Relaxed structures from a DFT study of Cr on Ga's site at the As core of the 30° Shockley partial in GaAs (F-43m)

They can include metastable forms and reference structures, such as a clean host or a free molecule. Learned potentials proposed many of the starting structures, and made any amorphous part.

The defect in the perfect supercell (As288CrGa287, charge -2, net moment 5 μB), relaxed in r2SCAN:
576
Lattice="20.8284 -19.6372 0 20.8284 19.6372 0 0 0 16.0337" pbc="T T T"
As 20.824 -17.186 0
Ga 23.136 -16.367 0.001
As 16.198 -13.905 0.001
As 23.137 -13.913 0.001
Ga 18.512 -13.09 0
Ga 25.451 -13.093 0
As 11.57 -10.633 0
As 18.511 -10.635 0.001
As 25.449 -10.641 0.002
Ga 13.884 -9.815 0
Ga 20.827 -9.819 0
As 13.884 -7.361 0
As 20.824 -7.365 0.001
As 27.745 -7.366 0.013
Ga 9.255 -6.541 -0.001
Ga 16.198 -6.543 0
Ga 23.141 -6.549 0.001
As 9.256 -4.087 0
As 16.2 -4.089 0
As 23.147 -4.094 0
Ga 4.621 -3.272 0
Ga 11.57 -3.267 0
Ga 18.517 -3.274 0
As 4.625 -0.818 0
As 11.571 -0.814 0
As 18.517 -0.82 -0.001
As 25.464 -0.823 0
As 32.392 -0.794 0.013
Ga 6.939 0.004 0
Ga 13.886 0.007 0
Ga 20.834 -0.002 -0.001
Ga 41.646 -0.006 0
As 6.942 2.457 0
As 13.887 2.459 -0.001
As 20.832 2.452 -0.001
As 27.774 2.452 0
As 34.713 2.462 0.002
Ga 9.257 3.283 0
Ga 16.203 3.279 -0.001
Ga 23.147 3.271 -0.001
Ga 30.087 3.277 0
Ga 37.025 3.276 0
As 23.144 5.726 -0.001
As 30.084 5.733 0
Ga 25.458 6.545 0
Ga 32.399 6.549 0
Ga 18.511 6.551 0
As 25.457 9.001 -0.001
Ga 20.821 9.82 0
Ga 27.769 9.822 -0.001
Ga 13.905 9.854 0.027
As 13.893 12.265 0.002
As 27.771 12.277 -0.001
Ga 16.169 13.059 0.026
Ga 23.136 13.089 -0.001
As 23.138 15.545 -0.001
Ga 19.665 -16.368 2.004
As 19.667 -13.912 2.005
As 26.615 -13.907 2.004
Ga 15.04 -13.089 2.005
Ga 21.981 -13.093 2.005
As 15.04 -10.634 2.005
As 21.98 -10.639 2.006
As 28.933 -10.631 2
Ga 10.412 -9.815 2.004
Ga 17.354 -9.817 2.005
Ga 24.296 -9.82 2.005
As 10.414 -7.36 2.003
As 17.354 -7.362 2.005
As 24.284 -7.366 2.012
As 31.254 -7.355 1.986
Ga 26.6 -6.553 2.008
Ga 33.599 -6.578 1.982
Ga 12.727 -6.542 2.003
Ga 19.669 -6.547 2.005
As 5.784 -4.088 2.003
As 12.728 -4.087 2.004
As 19.674 -4.093 2.004
As 26.62 -4.095 2.005
As 33.551 -4.107 1.985
Ga 8.097 -3.269 2.004
Ga 15.043 -3.269 2.004
Ga 21.991 -3.277 2.004
Ga 28.947 -3.287 1.987
Ga 35.861 -3.291 1.989
As 1.154 -0.82 2.004
As 8.099 -0.815 2.004
As 15.044 -0.816 2.003
As 21.99 -0.821 2.003
As 28.933 -0.824 2.005
As 35.865 -0.826 1.999
Ga 3.466 0.001 2.004
Ga 10.413 0.006 2.004
Ga 17.36 0 2.003
Ga 24.307 -0.005 2.002
Ga 31.243 0.015 2.007
Ga 38.175 -0.009 2.001
As 3.47 2.455 2.004
As 10.415 2.458 2.004
As 17.36 2.452 2.002
As 24.304 2.451 2.003
As 31.238 2.469 2.012
As 38.181 2.451 2.004
Ga 5.784 3.277 2.004
Ga 12.729 3.282 2.004
Ga 19.674 3.273 2.003
Ga 26.619 3.27 2.004
Ga 33.555 3.276 2.005
As 12.731 5.731 2.001
As 19.673 5.725 2.002
As 26.616 5.726 2.003
As 33.554 5.732 2.006
Ga 15.054 6.537 2.016
Ga 21.986 6.545 2.003
Ga 28.928 6.549 2.004
Ga 8.103 6.556 2.001
As 15.055 8.975 2.016
As 21.987 8.999 2.002
As 28.928 9.005 2.003
Ga 10.427 9.832 1.99
Ga 17.358 9.817 2.012
Ga 24.298 9.819 2.003
As 17.383 12.269 2.015
As 24.302 12.274 2.002
Ga 19.681 13.084 2.015
Ga 26.612 13.094 2.003
As 19.668 15.542 2.001
Ga 21.976 16.361 2.004
As 20.825 -17.185 4.008
Ga 23.138 -16.364 4.008
As 16.196 -13.911 4.009
As 23.141 -13.91 4.008
Ga 18.509 -13.094 4.009
Ga 25.457 -13.089 4.008
As 11.569 -10.633 4.009
As 18.509 -10.638 4.009
As 25.458 -10.635 4.008
Ga 13.882 -9.816 4.008
Ga 20.824 -9.82 4.01
Ga 27.778 -9.816 4.004
As 13.882 -7.361 4.008
As 20.82 -7.366 4.012
As 27.775 -7.362 4.006
Ga 30.103 -6.556 3.992
Ga 9.257 -6.541 4.007
Ga 16.196 -6.544 4.008
Ga 23.135 -6.549 4.013
As 9.256 -4.087 4.008
As 16.2 -4.09 4.008
As 23.145 -4.093 4.01
As 30.092 -4.097 4.004
As 37.023 -4.099 4.003
Ga 4.625 -3.271 4.008
Ga 11.57 -3.268 4.008
Ga 18.517 -3.275 4.007
Ga 25.466 -3.278 4.007
Ga 32.414 -3.288 3.991
As 4.627 -0.816 4.008
As 11.572 -0.815 4.008
As 18.518 -0.823 4.006
As 25.46 -0.821 4.009
As 32.398 -0.824 4.006
As 39.337 -0.824 4.007
Ga 6.941 0.005 4.008
Ga 13.887 0.004 4.008
Ga 20.833 -0.003 4.007
Ga 27.778 -0.007 4.007
Ga 34.712 -0.01 4.004
As 6.943 2.459 4.008
As 13.888 2.456 4.008
As 20.832 2.451 4.006
As 27.773 2.452 4.009
As 34.71 2.451 4.008
Ga 9.259 3.282 4.008
Ga 16.207 3.264 4.013
Ga 23.147 3.27 4.007
Ga 30.084 3.28 4.013
Ga 37.023 3.268 4.008
As 9.26 5.733 4.007
As 16.21 5.711 4.015
As 23.146 5.725 4.007
As 30.082 5.736 4.012
Ga 18.52 6.542 4.011
Ga 25.459 6.545 4.007
Ga 32.397 6.549 4.009
Ga 11.578 6.557 4.006
As 11.577 9.007 4.004
As 18.523 8.993 4.011
As 25.459 9 4.007
Ga 13.899 9.818 4.008
Ga 20.833 9.815 4.011
Ga 27.77 9.824 4.007
As 13.89 12.269 4.019
As 20.846 12.27 4.014
As 27.774 12.278 4.006
Ga 16.204 13.078 4.007
Ga 23.151 13.09 4.012
As 23.142 15.546 4.008
Ga 18.505 16.354 4.006
Ga 20.82 19.632 4.008
Ga 19.666 -16.368 6.013
As 19.668 -13.911 6.013
As 26.616 -13.906 6.013
Ga 15.038 -13.093 6.013
Ga 21.983 -13.092 6.013
As 15.038 -10.636 6.013
As 21.984 -10.637 6.013
As 28.933 -10.632 6.013
Ga 10.412 -9.813 6.013
Ga 17.352 -9.819 6.013
Ga 24.302 -9.818 6.013
As 10.413 -7.359 6.013
As 17.349 -7.364 6.013
As 24.301 -7.364 6.013
As 31.246 -7.361 6.013
Ga 26.624 -6.551 6.013
Ga 33.572 -6.557 6.013
Ga 12.726 -6.542 6.013
Ga 19.663 -6.547 6.013
As 5.786 -4.087 6.013
As 12.727 -4.088 6.013
As 19.672 -4.093 6.013
As 26.62 -4.094 6.013
As 33.554 -4.097 6.013
Ga 8.098 -3.268 6.013
Ga 15.043 -3.27 6.013
Ga 21.989 -3.275 6.013
Ga 28.943 -3.284 6.013
Ga 35.869 -3.288 6.012
As 1.154 -0.82 6.013
As 8.1 -0.814 6.013
As 15.044 -0.818 6.013
As 21.988 -0.82 6.013
As 28.932 -0.824 6.013
As 35.867 -0.826 6.013
Ga 3.466 0.001 6.013
Ga 10.414 0.007 6.013
Ga 17.363 -0.008 6.013
Ga 24.304 -0.003 6.013
Ga 31.249 -0.009 6.012
Ga 38.178 -0.009 6.013
As 17.366 2.441 6.013
As 3.47 2.456 6.013
As 10.416 2.46 6.013
As 24.302 2.452 6.013
As 31.24 2.452 6.012
As 38.181 2.45 6.013
Ga 5.785 3.278 6.013
Ga 12.732 3.28 6.013
Ga 19.677 3.268 6.013
Ga 26.616 3.27 6.013
Ga 33.554 3.269 6.012
As 12.732 5.731 6.013
As 19.679 5.72 6.013
As 26.614 5.727 6.013
As 33.553 5.727 6.013
Ga 15.051 6.543 6.013
Ga 21.991 6.542 6.013
Ga 8.105 6.553 6.013
Ga 28.925 6.555 6.013
As 15.05 8.992 6.013
As 21.995 8.996 6.013
As 28.926 9.009 6.013
Ga 10.427 9.824 6.013
Ga 17.362 9.815 6.012
Ga 24.304 9.818 6.013
As 17.366 12.269 6.012
As 24.314 12.273 6.012
Ga 19.676 13.085 6.013
Ga 26.621 13.095 6.012
As 19.669 15.542 6.012
Ga 21.98 16.36 6.013
As 20.825 -17.185 8.017
Ga 23.138 -16.364 8.017
As 16.196 -13.911 8.016
As 23.141 -13.91 8.017
Ga 18.509 -13.093 8.016
Ga 25.457 -13.089 8.018
As 11.569 -10.632 8.016
As 18.509 -10.638 8.016
As 25.458 -10.635 8.017
Ga 13.882 -9.816 8.017
Ga 20.824 -9.82 8.015
Ga 27.778 -9.816 8.021
As 13.882 -7.361 8.017
As 20.82 -7.366 8.014
As 27.775 -7.362 8.02
Ga 30.103 -6.556 8.034
Ga 9.257 -6.541 8.018
Ga 16.196 -6.544 8.017
Ga 23.136 -6.549 8.012
As 9.256 -4.087 8.017
As 16.2 -4.09 8.017
As 23.146 -4.093 8.016
As 30.092 -4.097 8.021
As 37.023 -4.099 8.021
Ga 4.625 -3.271 8.017
Ga 11.57 -3.268 8.017
Ga 18.517 -3.275 8.018
Ga 25.466 -3.278 8.019
Ga 32.414 -3.288 8.034
As 4.627 -0.816 8.017
As 11.572 -0.815 8.017
As 18.517 -0.822 8.019
As 25.46 -0.821 8.016
As 32.398 -0.824 8.019
As 39.337 -0.824 8.018
Ga 6.941 0.005 8.017
Ga 13.887 0.005 8.017
Ga 20.833 -0.003 8.018
Ga 27.779 -0.007 8.018
Ga 34.712 -0.01 8.021
As 6.943 2.459 8.017
As 13.888 2.456 8.018
As 20.832 2.451 8.019
As 27.773 2.452 8.016
As 34.71 2.451 8.017
Ga 9.259 3.282 8.017
Ga 16.207 3.264 8.013
Ga 23.147 3.27 8.018
Ga 30.084 3.28 8.012
Ga 37.023 3.268 8.017
As 9.26 5.733 8.018
As 16.21 5.711 8.011
As 23.146 5.725 8.019
As 30.082 5.736 8.014
Ga 18.52 6.542 8.014
Ga 25.459 6.545 8.018
Ga 32.397 6.549 8.015
Ga 11.578 6.557 8.019
As 11.577 9.007 8.022
As 18.523 8.993 8.014
As 25.459 9 8.018
Ga 13.899 9.818 8.017
Ga 20.833 9.816 8.014
Ga 27.77 9.824 8.018
As 13.89 12.269 8.006
As 20.847 12.27 8.01
As 27.773 12.278 8.019
Ga 16.204 13.078 8.017
Ga 23.151 13.09 8.012
As 23.142 15.546 8.017
Ga 18.505 16.354 8.019
Ga 20.82 19.632 8.017
Ga 19.665 -16.368 10.021
As 19.667 -13.912 10.02
As 26.615 -13.907 10.022
Ga 15.04 -13.089 10.02
Ga 21.981 -13.093 10.021
As 15.04 -10.634 10.02
As 21.98 -10.639 10.019
As 28.933 -10.631 10.026
Ga 10.412 -9.815 10.021
Ga 17.354 -9.817 10.02
Ga 24.296 -9.82 10.02
As 10.414 -7.36 10.022
As 17.354 -7.362 10.021
As 24.285 -7.366 10.014
As 31.255 -7.355 10.04
Ga 26.601 -6.553 10.018
Ga 33.6 -6.577 10.043
Ga 12.727 -6.542 10.022
Ga 19.669 -6.547 10.02
As 5.784 -4.088 10.022
As 12.728 -4.087 10.021
As 19.674 -4.093 10.021
As 26.62 -4.095 10.021
As 33.551 -4.106 10.039
Ga 8.097 -3.269 10.021
Ga 15.043 -3.269 10.021
Ga 21.991 -3.277 10.021
Ga 28.947 -3.287 10.038
Ga 35.861 -3.291 10.035
As 1.154 -0.82 10.021
As 8.099 -0.815 10.021
As 15.044 -0.816 10.022
As 21.99 -0.821 10.022
As 28.933 -0.824 10.02
As 35.865 -0.826 10.025
Ga 3.466 0.001 10.021
Ga 10.413 0.006 10.021
Ga 17.36 0 10.023
Ga 24.307 -0.005 10.023
Ga 31.243 0.015 10.018
Ga 38.175 -0.009 10.024
As 3.47 2.455 10.021
As 10.415 2.458 10.021
As 17.36 2.452 10.023
As 24.304 2.451 10.022
As 31.238 2.47 10.014
As 38.181 2.451 10.021
Ga 5.784 3.277 10.022
Ga 12.73 3.283 10.022
Ga 19.674 3.273 10.022
Ga 26.619 3.27 10.021
Ga 33.555 3.276 10.02
As 12.731 5.732 10.024
As 19.673 5.725 10.023
As 26.616 5.726 10.022
As 33.554 5.733 10.019
Ga 15.054 6.538 10.01
Ga 21.986 6.545 10.022
Ga 28.928 6.549 10.021
Ga 8.103 6.556 10.025
As 15.055 8.976 10.01
As 21.987 8.999 10.023
As 28.927 9.005 10.021
Ga 10.427 9.832 10.036
Ga 17.358 9.817 10.013
Ga 24.298 9.819 10.022
As 17.384 12.269 10.009
As 24.302 12.274 10.023
Ga 19.681 13.084 10.009
Ga 26.612 13.094 10.022
As 19.668 15.542 10.024
Ga 21.976 16.361 10.021
As 20.824 -17.186 12.025
Ga 23.136 -16.367 12.025
As 16.198 -13.905 12.024
As 23.137 -13.913 12.024
Ga 18.512 -13.09 12.025
Ga 25.452 -13.092 12.025
As 11.57 -10.633 12.025
As 18.511 -10.635 12.024
As 25.45 -10.64 12.023
Ga 13.884 -9.815 12.025
Ga 20.826 -9.819 12.025
Ga 27.766 -9.818 12.031
As 13.884 -7.361 12.025
As 20.824 -7.365 12.024
As 27.747 -7.366 12.013
Ga 9.255 -6.541 12.026
Ga 16.198 -6.543 12.025
Ga 23.14 -6.549 12.025
As 9.256 -4.087 12.025
As 16.2 -4.089 12.025
As 23.147 -4.094 12.025
As 30.106 -4.106 12.03
As 37.013 -4.107 12.038
Ga 4.621 -3.272 12.025
Ga 11.57 -3.267 12.025
Ga 18.517 -3.274 12.025
Ga 25.468 -3.281 12.027
As 4.625 -0.818 12.025
As 11.571 -0.814 12.026
As 18.517 -0.82 12.026
As 25.464 -0.823 12.026
As 32.392 -0.794 12.012
As 39.337 -0.824 12.027
Ga 6.939 0.004 12.025
Ga 13.886 0.007 12.026
Ga 20.834 -0.002 12.026
Ga 27.783 -0.007 12.027
Ga 34.71 0.004 12.03
Ga 41.646 -0.006 12.025
As 6.942 2.457 12.026
As 13.887 2.459 12.026
As 20.832 2.452 12.026
As 27.774 2.452 12.025
As 34.713 2.462 12.023
Ga 9.257 3.283 12.025
Ga 16.202 3.279 12.027
Ga 23.147 3.271 12.026
Ga 30.087 3.277 12.025
Ga 37.025 3.276 12.025
As 9.26 5.732 12.028
As 16.2 5.728 12.027
As 23.144 5.726 12.026
As 30.084 5.733 12.025
Ga 25.458 6.545 12.025
Ga 32.399 6.549 12.025
Ga 11.574 6.574 12.027
Ga 18.512 6.551 12.025
As 11.58 9.018 12.039
As 18.51 9.002 12.027
As 25.457 9.001 12.026
Ga 20.821 9.819 12.025
Ga 27.769 9.822 12.026
Ga 13.905 9.855 11.998
As 13.895 12.266 12.022
As 20.826 12.273 12.027
As 27.771 12.277 12.026
Ga 16.171 13.06 11.997
Ga 23.136 13.089 12.027
As 23.138 15.545 12.026
Ga 18.486 16.35 12.027
Ga 30.078 -6.576 12.065
Ga 32.425 -3.255 12.064
Ga 19.671 -16.358 14.029
As 19.671 -13.904 14.029
As 26.601 -13.922 14.03
Ga 15.041 -13.089 14.029
Ga 21.984 -13.089 14.029
As 28.91 -10.659 14.03
As 15.041 -10.634 14.029
As 21.983 -10.636 14.029
Ga 10.413 -9.815 14.029
Ga 17.355 -9.817 14.029
Ga 24.299 -9.819 14.029
Ga 31.211 -9.781 14.03
As 10.414 -7.36 14.029
As 17.354 -7.362 14.029
As 24.293 -7.365 14.029
As 31.227 -7.37 14.031
Ga 26.613 -6.556 14.029
Ga 12.727 -6.542 14.029
Ga 19.67 -6.547 14.03
Cr 33.551 -6.542 14.028
As 5.783 -4.088 14.029
As 12.728 -4.087 14.03
As 19.674 -4.093 14.03
As 26.624 -4.097 14.03
As 33.556 -4.075 14.029
Ga 8.096 -3.268 14.029
Ga 15.043 -3.269 14.03
Ga 21.991 -3.277 14.029
Ga 28.951 -3.289 14.03
Ga 35.824 -3.257 14.029
As 1.149 -0.824 14.029
As 8.099 -0.814 14.03
As 15.044 -0.815 14.03
As 21.991 -0.821 14.03
As 28.937 -0.825 14.029
As 35.884 -0.795 14.029
Ga 3.46 -0.005 14.03
Ga 10.413 0.008 14.03
Ga 17.36 0.001 14.03
Ga 24.308 -0.005 14.03
Ga 31.251 0.005 14.029
Ga 38.184 0.014 14.029
As 3.463 2.448 14.029
As 10.415 2.46 14.03
As 17.36 2.453 14.03
As 24.304 2.451 14.03
As 31.241 2.463 14.029
As 38.19 2.468 14.029
Ga 5.775 3.267 14.03
Ga 12.729 3.288 14.03
Ga 19.674 3.275 14.03
Ga 26.619 3.27 14.029
Ga 33.556 3.275 14.029
As 12.73 5.737 14.03
As 19.671 5.728 14.03
As 26.616 5.727 14.029
As 33.555 5.732 14.029
Ga 8.084 6.54 14.03
Ga 21.984 6.547 14.03
Ga 28.928 6.549 14.029
Ga 15.043 6.571 14.03
As 15.029 9.014 14.029
As 21.984 9.001 14.029
As 28.927 9.005 14.029
Ga 17.34 9.829 14.029
Ga 24.296 9.819 14.029
As 17.337 12.279 14.029
As 24.3 12.274 14.029
Ga 19.645 13.082 14.029
Ga 26.611 13.094 14.029
As 19.66 15.54 14.029
Ga 21.969 16.357 14.029
Ga 27.765 -9.818 16.029
Ga 30.076 -6.577 15.995
As 30.105 -4.106 16.029
As 37.013 -4.107 16.02
Ga 25.468 -3.282 16.032
Ga 32.425 -3.256 15.994
As 39.337 -0.824 16.031
Ga 27.783 -0.007 16.031
Ga 34.71 0.004 16.028
As 9.26 5.732 16.032
As 16.2 5.728 16.032
Ga 11.574 6.574 16.032
As 11.58 9.017 16.02
As 18.51 9.002 16.032
As 20.827 12.273 16.032
Ga 18.486 16.35 16.032
